Relaxed structures from a DFT study of B on Si's site next to In on Si's site in Si (Fd-3m)

They can include metastable forms, forms that only their symmetry keeps from distorting, and reference structures, such as a clean host or a free molecule. Many lattices were held, and may come from another functional. Learned potentials proposed many of the starting structures, and made any amorphous part.

A supercell with the defect (1 B, 1 In and 214 Si atoms, charge -1, net moment 1 μB), relaxed in r2SCAN:
216
Lattice="16.3327 0 0 0 0 16.3327 0 -16.3327 0" pbc="T T T"
Si 0.679 -15.652 0.679
Si 6.119 -15.652 0.675
Si 11.572 -15.653 0.677
Si 3.402 -12.93 0.68
Si 8.849 -12.932 0.681
Si 14.293 -12.933 0.678
Si 0.68 -10.213 0.676
Si 6.125 -10.208 0.681
Si 11.572 -10.209 0.68
Si 3.4 -7.486 0.684
Si 8.847 -7.485 0.68
Si 14.292 -7.479 0.672
Si 0.678 -4.761 0.678
Si 6.123 -4.763 0.684
Si 11.57 -4.762 0.676
Si 3.399 -2.039 0.68
Si 8.852 -2.039 0.673
Si 14.292 -2.04 0.676
Si 4.763 -14.291 2.041
Si 10.212 -14.293 2.042
Si 15.652 -14.291 2.042
Si 2.04 -11.561 2.035
Si 7.486 -11.57 2.042
Si 12.932 -11.572 2.043
Si 15.648 -8.851 2.037
Si 4.762 -8.845 2.044
Si 10.208 -8.847 2.041
Si 2.037 -6.122 2.044
Si 7.483 -6.125 2.044
Si 12.93 -6.124 2.039
Si 4.761 -3.4 2.044
Si 10.2 -3.402 2.032
Si 15.65 -3.4 2.041
Si 2.039 -0.679 2.043
Si 7.492 -0.68 2.035
Si 12.931 -0.68 2.04
Si 8.853 -15.653 3.409
Si 14.294 -15.657 3.409
Si 3.4 -15.649 3.404
Si 0.679 -12.914 3.389
Si 6.123 -12.93 3.404
Si 11.573 -12.936 3.407
Si 3.4 -10.205 3.405
Si 8.847 -10.209 3.404
Si 14.292 -10.217 3.411
Si 0.675 -7.489 3.401
Si 6.12 -7.483 3.406
Si 11.569 -7.486 3.403
Si 3.392 -4.756 3.411
Si 8.843 -4.762 3.403
Si 14.286 -4.761 3.403
Si 0.674 -2.038 3.406
Si 6.129 -2.037 3.397
Si 11.55 -2.039 3.386
Si 2.035 -14.265 4.741
Si 12.901 -3.395 4.738
Si 7.486 -14.292 4.764
Si 12.934 -14.297 4.774
Si 4.762 -11.566 4.764
Si 10.21 -11.571 4.764
Si 15.649 -11.585 4.78
Si 2.037 -8.844 4.768
Si 7.483 -8.845 4.764
Si 12.93 -8.848 4.764
Si 4.756 -6.12 4.769
Si 10.205 -6.124 4.764
Si 15.65 -6.124 4.763
Si 2.031 -3.392 4.778
Si 7.482 -3.4 4.765
Si 4.767 -0.682 4.759
Si 10.219 -0.679 4.778
Si 15.652 -0.682 4.778
Si 0.694 -15.618 6.103
Si 6.123 -15.649 6.126
Si 3.402 -12.928 6.124
Si 8.849 -12.933 6.126
Si 0.678 -10.211 6.129
Si 6.122 -10.205 6.126
Si 11.57 -10.212 6.127
Si 3.391 -7.476 6.135
Si 8.844 -7.486 6.126
Si 14.286 -7.484 6.128
Si 0.658 -4.753 6.134
Si 6.114 -4.756 6.132
Si 11.565 -4.765 6.124
Si 14.25 -2.052 6.101
Si 3.398 -2.021 6.128
Si 8.845 -2.041 6.128
Si 11.597 -15.662 6.156
Si 14.299 -12.964 6.157
Si 15.545 -3.438 7.446
Si 2.085 -0.586 7.442
Si 4.785 -14.266 7.491
Si 10.212 -14.294 7.486
Si 15.647 -14.343 7.536
Si 2.039 -11.572 7.489
Si 7.492 -11.562 7.485
Si 12.933 -11.576 7.487
Si 10.201 -8.855 7.487
Si 4.759 -8.844 7.489
Si 15.65 -8.846 7.488
Si 2.029 -6.107 7.497
Si 7.482 -6.122 7.488
Si 12.903 -6.146 7.493
Si 4.747 -3.393 7.494
Si 10.208 -3.401 7.486
Si 7.483 -0.679 7.488
Si 12.976 -0.676 7.536
Si 8.848 -15.654 8.849
Si 3.424 -15.618 8.834
Si 0.683 -12.943 8.848
Si 6.138 -12.915 8.847
Si 11.583 -12.946 8.848
Si 3.399 -10.21 8.85
Si 8.852 -10.215 8.847
Si 14.292 -10.212 8.849
Si 11.553 -7.501 8.849
Si 8.847 -4.762 8.848
Si 14.254 -4.782 8.837
Si 11.576 -2.044 8.845
Si 0.674 -7.482 8.852
Si 6.127 -7.49 8.85
Si 3.392 -4.754 8.868
Si 6.119 -2.038 8.851
Si 14.414 -15.779 8.999
In 0.531 -1.889 8.996
Si 1.994 -14.342 10.216
Si 7.485 -14.291 10.208
Si 12.955 -14.316 10.197
Si 4.749 -11.584 10.211
Si 10.218 -11.578 10.208
Si 15.655 -11.576 10.207
Si 7.491 -8.852 10.21
Si 2.039 -8.845 10.209
Si 12.933 -8.847 10.207
Si 4.764 -6.125 10.208
Si 10.222 -6.109 10.209
Si 15.653 -6.108 10.206
Si 7.484 -3.4 10.209
Si 12.979 -3.349 10.214
Si 4.749 -0.681 10.207
Si 10.214 -0.681 10.207
Si 2.082 -3.438 10.314
B 15.463 -0.495 10.399
Si 0.531 -15.779 11.446
Si 14.411 -1.885 11.45
Si 6.119 -15.656 11.566
Si 11.582 -15.656 11.568
Si 3.372 -12.961 11.563
Si 8.85 -12.934 11.568
Si 14.296 -12.944 11.567
Si 0.679 -10.211 11.569
Si 6.119 -10.216 11.569
Si 11.574 -10.212 11.568
Si 3.399 -7.485 11.573
Si 8.855 -7.48 11.567
Si 14.295 -7.479 11.564
Si 0.692 -4.784 11.605
Si 6.125 -4.763 11.573
Si 11.599 -4.731 11.558
Si 3.429 -2.055 11.61
Si 8.849 -2.04 11.568
Si 4.757 -14.295 12.927
Si 10.213 -14.294 12.927
Si 15.666 -14.315 12.907
Si 2.043 -11.573 12.928
Si 7.487 -11.572 12.929
Si 12.935 -11.574 12.927
Si 4.764 -8.848 12.93
Si 10.213 -8.847 12.927
Si 15.652 -8.845 12.928
Si 7.489 -6.125 12.929
Si 12.934 -6.114 12.923
Si 10.214 -3.401 12.927
Si 15.647 -3.35 12.88
Si 1.995 -0.673 12.883
Si 7.486 -0.68 12.929
Si 12.952 -0.692 12.91
Si 2.035 -6.147 12.957
Si 4.789 -3.399 12.959
Si 3.373 -15.658 14.263
Si 8.85 -15.653 14.288
Si 14.294 -15.653 14.279
Si 0.683 -12.944 14.279
Si 6.123 -12.934 14.288
Si 11.573 -12.933 14.288
Si 3.402 -10.211 14.291
Si 8.849 -10.209 14.289
Si 14.293 -10.211 14.287
Si 0.679 -7.5 14.308
Si 6.125 -7.486 14.291
Si 11.574 -7.482 14.285
Si 3.403 -4.767 14.295
Si 8.85 -4.763 14.289
Si 14.299 -4.731 14.259
Si 0.683 -2.042 14.281
Si 6.139 -2.041 14.31
Si 11.581 -2.039 14.278
Si 2.043 -14.292 15.649
Si 7.487 -14.293 15.649
Si 12.934 -14.293 15.648
Si 15.653 -11.577 15.643
Si 12.932 -8.846 15.648
Si 10.21 -6.125 15.65
Si 15.649 -6.108 15.636
Si 2.041 -3.4 15.65
Si 12.933 -3.401 15.645
Si 4.749 -0.676 15.639
Si 10.217 -0.681 15.643
Si 15.655 -0.68 15.645
Si 4.765 -11.57 15.651
Si 10.211 -11.57 15.651
Si 2.041 -8.854 15.66
Si 7.487 -8.847 15.652
Si 4.764 -6.125 15.656
Si 7.494 -3.403 15.659

A supercell with the defect (1 B, 1 In and 62 Si atoms, charge -1, net moment 1 μB), relaxed in r2SCAN:
64
Lattice="10.8884 0 0 0 0 10.8885 0 -10.8885 0" pbc="T T T"
Si 5.976 -10.333 0.569
Si 3.523 -1.883 0.562
Si 0.685 -10.211 0.681
Si 3.409 -7.49 0.676
Si 8.823 -7.507 0.68
Si 6.133 -4.779 0.708
Si 0.705 -4.741 0.673
Si 8.873 -2.055 0.719
Si 4.772 -8.865 2.023
Si 10.203 -8.849 2.043
Si 2.046 -6.12 2.037
Si 4.76 -3.351 1.995
Si 2.065 -0.689 2.019
Si 7.445 -0.673 2.004
Si 7.479 -6.138 2.058
Si 10.233 -3.398 2.062
Si 3.403 -10.21 3.399
Si 8.823 -10.209 3.391
Si 0.681 -7.485 3.404
Si 6.128 -7.499 3.395
Si 8.845 -4.763 3.406
Si 3.409 -4.74 3.379
Si 0.692 -2.026 3.39
Si 6.123 -2.041 3.399
Si 2.021 -3.395 4.739
Si 2.042 -8.849 4.77
Si 7.477 -8.832 4.757
Si 4.758 -6.129 4.756
Si 10.203 -6.122 4.769
Si 7.481 -3.396 4.771
Si 4.766 -0.68 4.77
Si 10.216 -0.679 4.755
Si 0.692 -10.212 6.149
Si 6.134 -10.185 6.115
Si 3.405 -7.507 6.15
Si 8.84 -7.483 6.132
Si 0.678 -4.762 6.126
Si 6.109 -4.759 6.128
Si 3.365 -2.052 6.099
Si 8.85 -2.026 6.121
Si 4.661 -3.437 7.443
Si 7.535 -0.602 7.436
Si 4.752 -8.892 7.532
Si 10.215 -8.834 7.495
Si 2.026 -6.138 7.493
Si 7.475 -6.115 7.497
Si 10.2 -3.396 7.489
Si 2.078 -0.676 7.528
Si 8.856 -10.185 8.838
Si 0.689 -7.5 8.844
Si 3.374 -4.778 8.84
Si 0.682 -2.042 8.849
Si 6.12 -7.496 8.852
Si 8.844 -4.76 8.862
Si 3.514 -10.333 8.996
In 5.978 -1.889 8.991
Si 2.061 -8.865 10.202
Si 7.44 -8.891 10.221
Si 4.768 -6.114 10.203
Si 10.216 -6.13 10.213
Si 2.088 -3.349 10.212
Si 10.201 -0.68 10.207
Si 7.528 -3.436 10.309
B 4.58 -0.496 10.392

A supercell with the defect (1 B, 1 In and 62 Si atoms, charge -1, net moment 1 μB), relaxed in HSE06:
64
Lattice="10.8884 0 0 0 0 10.8885 0 -10.8885 0" pbc="T T T"
Si 5.978 -10.333 0.569
Si 3.521 -1.886 0.563
Si 0.685 -10.212 0.681
Si 3.409 -7.491 0.676
Si 8.823 -7.507 0.68
Si 6.132 -4.781 0.71
Si 0.704 -4.741 0.673
Si 8.874 -2.054 0.721
Si 4.772 -8.865 2.022
Si 10.205 -8.849 2.041
Si 2.047 -6.121 2.036
Si 4.76 -3.352 1.995
Si 2.066 -0.689 2.019
Si 7.446 -0.674 2.004
Si 7.481 -6.138 2.058
Si 10.233 -3.399 2.062
Si 3.403 -10.211 3.399
Si 8.823 -10.209 3.391
Si 0.681 -7.486 3.404
Si 6.128 -7.499 3.395
Si 8.845 -4.763 3.407
Si 3.408 -4.741 3.38
Si 0.691 -2.027 3.39
Si 6.123 -2.042 3.4
Si 2.021 -3.396 4.739
Si 2.042 -8.849 4.769
Si 7.478 -8.831 4.755
Si 4.758 -6.129 4.756
Si 10.204 -6.123 4.768
Si 7.482 -3.396 4.771
Si 4.766 -0.68 4.77
Si 10.217 -0.678 4.753
Si 0.692 -10.211 6.149
Si 6.134 -10.183 6.113
Si 3.405 -7.507 6.15
Si 8.84 -7.483 6.132
Si 0.677 -4.762 6.127
Si 6.108 -4.759 6.128
Si 3.363 -2.052 6.098
Si 8.851 -2.025 6.12
Si 4.658 -3.437 7.442
Si 7.538 -0.598 7.434
Si 4.752 -8.891 7.532
Si 10.216 -8.833 7.494
Si 2.026 -6.139 7.492
Si 7.475 -6.115 7.496
Si 10.2 -3.396 7.489
Si 2.078 -0.676 7.527
Si 8.858 -10.183 8.838
Si 0.689 -7.5 8.845
Si 3.372 -4.78 8.841
Si 0.681 -2.043 8.849
Si 6.12 -7.496 8.852
Si 8.844 -4.76 8.863
Si 3.513 -10.334 8.995
In 5.981 -1.889 8.988
Si 2.062 -8.866 10.202
Si 7.441 -8.89 10.221
Si 4.768 -6.114 10.203
Si 10.217 -6.13 10.213
Si 2.088 -3.35 10.212
Si 10.201 -0.68 10.206
Si 7.528 -3.437 10.312
B 4.574 -0.492 10.398

A supercell with the defect (1 B, 1 In and 62 Si atoms, charge -1, net moment 1 μB), relaxed in PBEsol:
64
Lattice="10.8884 0 0 0 0 10.8885 0 -10.8885 0" pbc="T T T"
Si 3.533 -1.87 0.549
Si 5.961 -10.338 0.566
Si 0.687 -10.211 0.68
Si 3.411 -7.49 0.673
Si 8.821 -7.509 0.676
Si 6.135 -4.776 0.703
Si 0.709 -4.738 0.668
Si 8.873 -2.058 0.716
Si 4.775 -8.861 2.026
Si 10.201 -8.849 2.043
Si 2.047 -6.119 2.035
Si 4.757 -3.344 1.986
Si 2.067 -0.692 2.017
Si 7.441 -0.67 1.998
Si 7.479 -6.138 2.056
Si 10.236 -3.397 2.062
Si 3.404 -10.21 3.397
Si 8.819 -10.211 3.39
Si 0.683 -7.486 3.401
Si 6.129 -7.496 3.399
Si 8.848 -4.764 3.402
Si 3.412 -4.736 3.373
Si 0.69 -2.02 3.391
Si 6.124 -2.043 3.396
Si 2.021 -3.393 4.737
Si 2.04 -8.85 4.773
Si 7.473 -8.835 4.761
Si 4.755 -6.125 4.758
Si 10.203 -6.124 4.77
Si 7.482 -3.398 4.768
Si 4.766 -0.68 4.771
Si 10.212 -0.676 4.758
Si 6.134 -10.191 6.121
Si 8.841 -7.487 6.132
Si 0.683 -4.764 6.125
Si 6.111 -4.759 6.128
Si 3.369 -2.055 6.099
Si 8.849 -2.03 6.121
Si 0.693 -10.214 6.153
Si 3.409 -7.51 6.151
Si 7.525 -0.622 7.447
Si 4.746 -8.899 7.539
Si 10.211 -8.838 7.498
Si 2.028 -6.138 7.494
Si 7.473 -6.118 7.497
Si 4.676 -3.426 7.452
Si 10.202 -3.399 7.488
Si 2.084 -0.673 7.533
Si 8.85 -10.192 8.838
Si 0.686 -7.499 8.842
Si 3.38 -4.775 8.838
Si 0.684 -2.044 8.848
Si 6.121 -7.501 8.852
Si 8.843 -4.76 8.859
Si 3.517 -10.339 9.011
In 5.955 -1.865 9.018
Si 2.059 -8.862 10.199
Si 7.434 -8.899 10.228
Si 4.77 -6.112 10.201
Si 10.213 -6.127 10.214
Si 2.096 -3.344 10.214
Si 10.2 -0.68 10.207
Si 7.521 -3.428 10.295
B 4.593 -0.503 10.379

A supercell with the defect (1 B, 1 In and 62 Si atoms, charge -1, net moment 1 μB), relaxed in RPBE:
64
Lattice="10.8884 0 0 0 0 10.8885 0 -10.8885 0" pbc="T T T"
Si 5.968 -10.333 0.57
Si 3.526 -1.876 0.557
Si 0.686 -10.211 0.68
Si 3.41 -7.49 0.674
Si 8.822 -7.508 0.677
Si 6.133 -4.778 0.706
Si 0.707 -4.739 0.67
Si 8.874 -2.055 0.718
Si 4.774 -8.861 2.026
Si 10.202 -8.849 2.043
Si 2.046 -6.12 2.037
Si 4.757 -3.348 1.99
Si 2.065 -0.691 2.018
Si 7.442 -0.671 2.001
Si 7.479 -6.138 2.057
Si 10.235 -3.398 2.062
Si 3.404 -10.21 3.397
Si 8.821 -10.21 3.39
Si 0.682 -7.486 3.403
Si 6.129 -7.496 3.397
Si 8.847 -4.764 3.403
Si 3.412 -4.738 3.376
Si 0.691 -2.022 3.391
Si 6.124 -2.042 3.397
Si 2.021 -3.395 4.737
Si 2.041 -8.849 4.772
Si 7.475 -8.834 4.758
Si 4.756 -6.128 4.757
Si 10.203 -6.123 4.769
Si 7.482 -3.398 4.769
Si 4.766 -0.68 4.77
Si 10.215 -0.677 4.756
Si 6.134 -10.188 6.117
Si 8.84 -7.485 6.132
Si 0.682 -4.764 6.125
Si 6.111 -4.76 6.127
Si 3.367 -2.052 6.097
Si 8.853 -2.03 6.118
Si 0.693 -10.213 6.151
Si 3.408 -7.508 6.151
Si 4.667 -3.435 7.443
Si 7.536 -0.611 7.435
Si 4.748 -8.897 7.536
Si 10.213 -8.836 7.496
Si 2.028 -6.139 7.494
Si 7.473 -6.118 7.497
Si 10.202 -3.399 7.488
Si 2.081 -0.674 7.53
Si 8.853 -10.188 8.838
Si 0.687 -7.499 8.843
Si 3.377 -4.777 8.84
Si 0.683 -2.043 8.848
Si 6.12 -7.5 8.852
Si 8.845 -4.762 8.86
Si 3.513 -10.335 9.004
In 5.963 -1.869 9.011
Si 2.059 -8.862 10.2
Si 7.436 -8.896 10.225
Si 4.769 -6.113 10.202
Si 10.215 -6.13 10.214
Si 2.093 -3.346 10.214
Si 10.2 -0.68 10.206
Si 7.53 -3.437 10.304
B 4.58 -0.493 10.392
